Relaxed crystal structures

CuMg(SO4)2 (P21/c), relaxed in r2SCAN+U:
{"group": "P2_1/c", "cell": {"a": 4.876, "b": 8.424, "c": 7.923, "beta": 121.84}, "sites": [["Cu", "2a", 0, 0, 0], ["Mg", "2d", 0.5, 0, 0.5], ["S", "4e", 0.1872, 0.1823, 0.7274], ["O", "4e", 0.1249, 0.638, 0.9444], ["O", "4e", 0.1922, 0.1382, 0.2444], ["O", "4e", 0.2393, 0.121, 0.9166], ["O", "4e", 0.4552, 0.1298, 0.7074]]}

AlCrW2O8 (Cm), relaxed in r2SCAN+U:
{"group": "Cm", "cell": {"a": 9.066, "b": 6.035, "c": 4.545, "beta": 91.49}, "sites": [["Al", "2a", 0.245, 0, 0.51], ["Cr", "2a", 0.7522, 0, 0.5036], ["W", "4b", -0.0015, 0.2564, 0.0068], ["O", "4b", 0.149, 0.2427, 0.3091], ["O", "4b", 0.848, 0.2615, 0.7053], ["O", "2a", 0.3938, 0, 0.22], ["O", "2a", 0.6053, 0, 0.8068], ["O", "2a", 0.0958, 0, 0.8019], ["O", "2a", 0.9001, 0, 0.1958]]}

MgFeBr4 (P-1), relaxed in r2SCAN+U:
{"group": "P-1", "cell": {"a": 3.825, "b": 6.523, "c": 6.623, "alpha": 90.12, "beta": 90.69, "gamma": 90.22}, "sites": [["Mg", "1a", 0, 0, 0], ["Fe", "1f", 0.5, 0, 0.5], ["Br", "2i", 0.0067, 0.7716, 0.336], ["Br", "2i", 0.4954, 0.7702, 0.8314]]}

MgBr2 (P-3m1), relaxed in r2SCAN+U:
{"group": "P-3m1", "cell": {"a": 3.852, "c": 6.531}, "sites": [["Mg", "1a", 0, 0, 0], ["Br", "2d", "1/3", "2/3", 0.2292]]}
